Relaxed structures from a DFT study of an O vacancy near the interface of SiO2 on Si(001) (model 2)

They can include metastable forms and reference structures, such as a clean host or a free molecule. Learned potentials proposed many of the starting structures, and made any amorphous part.

A periodic cell (H6O83Si167, charge +1, net moment 1 μB), relaxed in HSE06:
256
Lattice="12.1738 0 0 0 12.1738 0 0.0833 -0.0539 29.9199" pbc="T T T"
H 12.055 8.125 0.069
Si 9.039 6.952 0.312
Si 4.098 5.247 0.647
Si 7.058 10.741 0.56
Si 0.945 0.41 0.844
O 7.801 7.897 0.76
O 8.596 5.543 0.964
H 3.541 1.223 1.119
O 3.849 6.782 1.08
Si 4.926 1.748 1.246
Si 10.072 3.008 1.167
Si 11.137 7.748 1.156
O 2.045 11.423 1.176
Si 0.02 4.112 1.26
Si 10.925 11.64 1.295
O 2.962 9.084 1.905
Si 7.29 8.852 2.004
Si 6.153 0.037 2.234
Si 1.129 2.337 2.317
Si 8.728 4.579 2.283
Si 4.742 3.761 2.36
Si 3.522 7.638 2.432
Si 9.921 1.133 2.522
Si 12.039 6.065 2.517
Si 10.985 9.655 2.506
Si 2.505 10.549 2.478
Si 5.558 7.999 3.538
Si 6.723 4.261 3.56
Si 4.348 11.48 3.628
Si 7.923 0.647 3.665
Si 2.96 3.002 3.679
Si 1.784 6.669 3.734
Si 9.019 9.188 3.658
Si 11.648 1.803 3.9
Si 10.257 5.45 3.863
Si 0.629 10.214 3.857
Si 6.105 6.114 4.912
Si 3.662 1.151 4.977
Si 7.282 2.46 5.01
Si 4.909 9.703 5.044
Si 2.372 4.818 5.062
Si 9.613 7.341 5.072
Si 8.47 10.983 5.051
Si 10.948 3.635 5.183
Si 1.198 8.416 5.194
Si 0.031 12.092 5.153
Si 4.266 5.457 6.318
Si 1.878 0.548 6.427
Si 5.461 1.804 6.363
Si 9.084 3.009 6.444
Si 7.827 6.683 6.421
Si 3.074 9.079 6.425
Si 6.678 10.337 6.425
Si 10.314 11.523 6.425
Si 0.596 4.249 6.498
Si 11.473 7.87 6.453
Si 4.846 3.631 7.721
Si 3.644 7.245 7.749
Si 9.701 1.168 7.781
Si 1.217 2.373 7.779
Si 8.463 4.846 7.775
Si 12.108 6.063 7.826
Si 7.243 8.503 7.782
Si 10.902 9.706 7.798
Si 2.446 10.902 7.788
Si 6.06 12.158 7.751
Si 7.88 0.55 9.125
Si 11.549 1.75 9.126
Si 3.031 3.009 9.119
Si 6.647 4.212 9.13
Si 1.797 6.688 9.121
Si 5.425 7.88 9.134
Si 9.069 9.091 9.136
Si 0.582 10.309 9.126
Si 4.257 11.538 9.127
Si 10.28 5.43 9.159
Si 3.626 1.169 10.487
Si 7.236 2.352 10.474
Si 10.895 3.565 10.467
Si 2.395 4.845 10.451
Si 6.045 6.057 10.473
Si 9.682 7.282 10.492
Si 1.181 8.502 10.506
Si 4.82 9.712 10.486
Si 8.472 10.908 10.504
Si 12.142 12.104 10.519
Si 9.066 2.917 11.814
Si 0.554 4.221 11.777
Si 4.218 5.441 11.816
Si 7.855 6.684 11.835
Si 6.63 10.321 11.843
Si 1.821 0.522 11.86
Si 5.428 1.752 11.873
Si 11.5 7.902 11.851
Si 3 9.135 11.864
Si 10.304 11.471 11.879
Si 1.212 2.404 13.101
Si 8.441 4.783 13.075
Si 12.068 6.031 13.128
Si 3.618 7.279 13.148
Si 9.638 1.096 13.225
Si 4.837 3.618 13.177
Si 7.273 8.536 13.2
Si 10.925 9.68 13.315
Si 2.382 10.893 13.328
Si 5.949 12.074 13.26
Si 11.57 1.745 14.398
Si 10.206 5.383 14.445
Si 1.734 6.684 14.397
Si 3.009 3.001 14.495
Si 6.681 4.233 14.508
Si 5.447 7.895 14.51
Si 7.77 0.466 14.599
Si 9.06 9.093 14.657
Si 0.565 10.289 14.739
Si 4.182 11.46 14.761
Si 10.922 3.541 15.713
Si 2.451 4.919 15.718
Si 7.273 2.406 15.841
Si 6.282 6.145 15.824
Si 9.322 7.062 15.848
Si 12.139 0.096 15.95
Si 3.553 1.251 15.967
Si 1.084 8.302 15.978
Si 4.774 9.504 16.098
Si 8.396 10.881 16.102
O 7.797 6.606 16.434
Si 9.322 2.394 16.974
Si 0.489 4.456 16.964
Si 10.071 0.13 17.09
Si 4.136 5.952 17.058
Si 11.383 7.271 17.12
Si 5.429 1.968 17.201
Si 3.139 8.158 17.281
Si 1.678 0.931 17.381
Si 6.664 9.87 17.522
O 11.998 5.83 17.585
O 5.984 0.79 18.168
O 5.049 3.201 18.197
H 2.065 11.969 18.252
O 11.211 8.062 18.524
Si 1.218 3.014 18.611
Si 4.064 4.345 18.783
O 2.966 8.482 18.892
Si 5.95 11.563 18.942
O 2.633 3.651 19.186
O 9.865 10.172 19.246
Si 10.475 11.666 19.277
Si 7.181 8.362 19.391
O 8.745 7.876 19.519
O 6.231 7.034 19.611
Si 10.173 8.64 19.589
O 4.475 11.381 19.591
O 0.088 2.939 19.829
O 12.022 11.744 19.804
O 4.746 4.89 20.167
O 7.017 11.694 20.174
O 9.601 0.233 20.432
O 7.76 2.039 20.541
Si 2.886 8.331 20.496
H 6.891 9.205 20.575
Si 5.266 6.316 20.701
O 2.292 0.059 20.793
Si 8.082 0.45 20.894
O 1.392 7.926 20.944
Si 3.608 11.282 20.942
O 4 7.263 21.033
O 10.922 8.63 21.01
Si 0.71 12.11 21.133
O 8.334 4.74 21.187
O 3.201 9.748 21.184
Si 11.73 2.721 21.34
Si 8.536 3.151 21.358
O 10.077 2.797 21.514
Si 12.167 7.919 21.749
O 0.109 1.284 21.805
O 11.713 6.374 21.85
O 6.147 5.941 22.065
O 0.617 10.931 22.199
O 4.525 11.717 22.193
O 0.079 3.849 22.345
H 7.997 0.296 22.355
Si 7.408 5.078 22.503
O 7.263 3.339 22.741
Si 12.025 5.301 22.993
O 0.114 8.647 23.204
O 5.233 1.575 23.543
Si 0.103 10.235 23.543
Si 4.705 0.034 23.707
O 1.186 5.775 23.733
O 8.238 5.482 23.806
O 10.79 10.815 23.816
Si 6.35 2.597 24.03
O 10.828 5.352 24.066
O 5.812 11.407 24.542
O 3.29 12.061 24.473
O 5.659 3.893 24.654
O 9.5 3.282 24.772
Si 9.472 4.905 24.754
O 1.102 10.581 24.771
O 8.289 10.734 24.802
O 7.418 1.831 24.941
O 3.309 5.178 24.936
O 5.631 6.446 24.874
O 6.444 8.913 24.97
Si 9.816 11.156 25.057
O 9.785 0.61 25.25
Si 1.732 5.387 25.188
Si 4.84 5.121 25.341
Si 6.808 10.437 25.351
Si 8.942 1.958 25.526
Si 2.485 11.069 25.471
O 1.045 3.971 25.61
Si 6.088 7.634 25.871
O 3.392 9.787 25.861
O 9.316 5.522 26.223
O 1.385 6.6 26.204
O 10.381 10.218 26.236
O 2.957 2.53 26.627
O 7.378 7.21 26.739
O 0.492 1.568 26.846
Si 1.402 2.93 26.809
O 4.902 5.053 26.94
O 4.87 7.922 26.883
O 2.195 11.803 26.873
O 6.702 10.596 26.97
O 8.886 2.264 27.091
H 3.619 2.614 27.316
Si 3.771 9.035 27.256
Si 8.304 6.056 27.375
O 12.062 8.499 27.473
Si 1.144 7.439 27.577
Si 11.185 9.878 27.588
Si 0.95 0.24 27.694
O 7.375 4.801 27.822
O 2.461 8.338 27.885
O 12.08 11.198 27.864
O 5.484 2.901 28.097
Si 5.822 4.489 28.125
O 1.091 3.727 28.158
O 5.527 0.297 28.293
O 4.473 10.051 28.31
Si 5.876 10.878 28.371
O 9.327 0.153 28.529
Si 8.93 1.718 28.602
O 9.131 6.662 28.613
O 0.961 6.311 28.736
O 10.055 9.796 28.765
Si 5.898 1.665 29.079
O 1.304 0.74 29.192
O 7.492 1.807 29.315
Si 1.293 4.81 29.321
O 9.908 2.644 29.475
O 5.429 5.172 29.519
Si 9.432 11.084 29.609
O 2.862 4.708 29.76

A periodic cell (H6O83Si167), relaxed in HSE06:
256
Lattice="12.1738 0 0 0 12.1738 0 0.0833 -0.0539 29.9199" pbc="T T T"
H 12.109 8.141 0.06
Si 9.045 6.931 0.211
Si 7.028 10.737 0.553
Si 4.095 5.259 0.673
O 7.841 7.919 0.684
Si 0.928 0.4 0.844
O 8.596 5.563 0.946
Si 10.039 3.002 1.107
O 3.901 6.806 1.093
Si 11.144 7.741 1.099
H 3.527 1.227 1.175
Si 4.916 1.752 1.25
Si 12.173 4.095 1.226
O 2.043 11.428 1.182
Si 10.907 11.634 1.29
O 2.989 9.101 1.915
Si 7.315 8.836 1.957
Si 6.153 0.043 2.233
Si 1.123 2.341 2.305
Si 8.729 4.589 2.255
Si 4.739 3.764 2.374
Si 3.546 7.654 2.44
Si 9.918 1.146 2.503
Si 12.042 6.064 2.478
Si 10.993 9.64 2.482
Si 2.514 10.562 2.483
Si 5.59 8.009 3.534
Si 6.733 4.275 3.554
Si 9.03 9.185 3.638
Si 4.356 11.497 3.637
Si 7.928 0.659 3.658
Si 2.955 3.01 3.683
Si 1.79 6.676 3.715
Si 10.269 5.458 3.841
Si 0.632 10.216 3.847
Si 11.645 1.816 3.888
Si 6.129 6.13 4.917
Si 3.677 1.17 4.986
Si 7.304 2.479 5.006
Si 4.94 9.719 5.043
Si 8.492 10.992 5.037
Si 2.39 4.84 5.062
Si 9.636 7.351 5.064
Si 0.045 12.107 5.141
Si 10.971 3.657 5.174
Si 1.221 8.427 5.187
Si 4.287 5.484 6.324
Si 1.893 0.566 6.428
Si 5.483 1.836 6.366
Si 9.109 3.037 6.439
Si 7.854 6.708 6.424
Si 3.102 9.095 6.423
Si 6.705 10.366 6.428
Si 10.335 11.541 6.419
Si 0.617 4.274 6.5
Si 11.5 7.889 6.451
Si 4.88 3.665 7.733
Si 6.092 0.02 7.757
Si 9.738 1.198 7.774
Si 1.251 2.402 7.783
Si 8.501 4.877 7.779
Si 12.144 6.092 7.835
Si 3.681 7.275 7.766
Si 7.279 8.536 7.789
Si 10.937 9.731 7.798
Si 2.481 10.924 7.79
Si 7.921 0.593 9.123
Si 11.585 1.783 9.129
Si 3.066 3.043 9.131
Si 6.688 4.257 9.14
Si 1.834 6.718 9.142
Si 9.108 9.126 9.145
Si 0.62 10.335 9.131
Si 4.286 11.583 9.139
Si 10.319 5.466 9.168
Si 5.465 7.926 9.154
Si 3.661 1.214 10.516
Si 7.29 2.397 10.478
Si 10.944 3.605 10.473
Si 2.444 4.877 10.476
Si 6.105 6.107 10.493
Si 9.726 7.321 10.507
Si 1.223 8.539 10.526
Si 4.87 9.771 10.509
Si 8.529 10.959 10.504
Si 12.196 12.14 10.522
Si 9.12 2.967 11.822
Si 0.597 4.257 11.801
Si 4.282 5.487 11.831
Si 1.847 0.58 11.898
Si 5.487 1.8 11.88
Si 7.915 6.735 11.874
Si 11.541 7.941 11.874
Si 3.041 9.201 11.881
Si 6.699 10.39 11.856
Si 10.368 11.515 11.883
Si 8.506 4.822 13.11
Si 12.116 6.068 13.15
Si 3.693 7.346 13.142
Si 9.717 1.148 13.222
Si 1.225 2.455 13.166
Si 4.917 3.663 13.192
Si 7.36 8.622 13.224
Si 10.983 9.733 13.334
Si 6.04 12.145 13.286
Si 2.426 10.96 13.368
Si 1.803 6.753 14.372
Si 11.57 1.826 14.496
Si 3.078 3.049 14.491
Si 10.269 5.413 14.496
Si 5.525 7.977 14.503
Si 7.887 0.538 14.613
Si 6.76 4.253 14.557
Si 9.139 9.19 14.715
Si 0.592 10.366 14.785
Si 4.268 11.516 14.764
Si 2.541 4.993 15.672
Si 6.371 6.219 15.79
Si 7.44 2.439 15.907
Si 10.922 3.6 15.872
Si 9.408 7.128 15.862
Si 12.126 0.167 16.042
Si 3.658 1.308 15.961
Si 1.169 8.358 15.971
Si 4.867 9.575 16.117
Si 8.493 11.015 16.171
O 7.876 6.671 16.428
Si 0.617 4.491 16.946
Si 4.242 6.049 16.975
Si 11.5 7.292 17.114
Si 5.571 1.986 17.191
Si 10.079 0.325 17.293
Si 1.785 0.926 17.342
Si 3.222 8.217 17.286
Si 9.306 2.661 17.39
Si 6.756 9.973 17.537
O 12.131 5.861 17.589
O 5.434 3.379 18.026
H 2.163 11.977 18.234
O 5.911 0.835 18.274
Si 1.523 3.026 18.491
O 11.357 8.078 18.517
Si 4.345 4.417 18.621
O 3.005 3.563 18.898
O 3.015 8.465 18.902
Si 5.978 11.59 19.023
O 9.922 10.145 19.141
Si 7.314 8.403 19.332
O 8.861 7.84 19.42
Si 10.474 11.639 19.418
O 6.277 7.142 19.451
Si 10.271 8.636 19.543
O 4.502 11.298 19.63
O 0.702 3.064 19.881
Si 8.939 3.133 19.875
O 12.046 11.665 19.857
O 4.887 4.953 20.041
O 7.935 1.913 20.211
O 7.012 11.682 20.273
O 10.389 2.81 20.519
Si 2.961 8.277 20.511
Si 5.433 6.357 20.609
H 7.096 9.208 20.554
O 9.614 -0.016 20.694
O 8.305 4.384 20.745
O 2.315 0.005 20.797
Si 8.095 0.485 20.952
O 4.14 7.264 21.008
O 1.474 7.817 20.956
O 11.022 8.665 20.962
Si 3.624 11.229 20.978
Si 11.889 2.769 21.102
O 3.194 9.7 21.221
Si 0.737 12.11 21.162
O 0.141 1.333 21.7
Si 12.223 7.894 21.726
O 6.43 5.923 21.819
O 11.68 6.382 21.841
Si 7.451 4.686 22.12
O 4.52 11.67 22.236
O 12.013 3.826 22.295
O 0.628 11.021 22.318
H 7.877 0.552 22.397
O 6.678 3.334 22.609
Si 11.95 5.276 22.969
O 0.166 8.64 23.167
O 8.372 5.112 23.392
Si 12.233 10.209 23.568
O 5.022 1.554 23.677
O 1.165 5.668 23.668
Si 4.61 0.003 23.759
O 10.712 10.705 23.813
Si 6.167 2.635 23.984
O 10.839 5.367 24.122
O 3.166 11.952 24.453
Si 9.427 4.781 24.584
O 5.72 11.394 24.616
O 7.368 1.887 24.785
O 9.6 3.178 24.758
O 8.203 10.638 24.789
O 5.514 3.77 24.915
O 5.62 6.364 24.922
O 0.983 10.509 24.868
O 3.245 5.219 24.981
O 6.324 8.879 24.976
Si 9.725 11.088 25.033
O 9.674 0.533 25.209
Si 1.659 5.37 25.163
Si 8.857 1.915 25.432
Si 4.764 5.086 25.422
Si 6.723 10.392 25.362
Si 2.397 10.999 25.498
O 0.998 3.956 25.632
Si 6.022 7.594 25.884
O 3.316 9.726 25.883
O 9.073 5.466 26.009
O 1.264 6.607 26.143
O 10.292 10.193 26.249
O 2.925 2.429 26.557
O 0.457 1.546 26.849
Si 1.397 2.889 26.787
O 7.316 7.235 26.778
O 4.8 7.871 26.898
O 2.149 11.753 26.9
O 8.767 2.193 27.02
O 4.76 5.094 27.038
O 6.651 10.551 26.99
H 3.638 2.598 27.179
Si 8.229 6.006 27.279
Si 3.707 8.982 27.273
Si 1.066 7.41 27.541
O 11.994 8.483 27.471
Si 11.122 9.864 27.58
Si 0.902 0.215 27.695
O 7.292 4.776 27.781
O 2.391 8.283 27.893
O 12.016 11.186 27.864
O 5.402 2.884 28.093
Si 5.75 4.474 28.132
O 1.185 3.665 28.171
O 5.446 0.261 28.306
O 4.416 10.001 28.326
Si 5.812 10.843 28.373
O 9.3 0.145 28.524
Si 8.862 1.702 28.54
O 9.121 6.559 28.522
O 0.887 6.257 28.681
O 10.013 9.779 28.781
Si 5.835 1.644 29.057
O 1.264 0.717 29.193
O 7.431 1.771 29.278
Si 1.285 4.79 29.3
O 9.831 2.647 29.421
O 5.434 5.122 29.567
Si 9.399 11.083 29.604
O 2.834 4.769 29.808
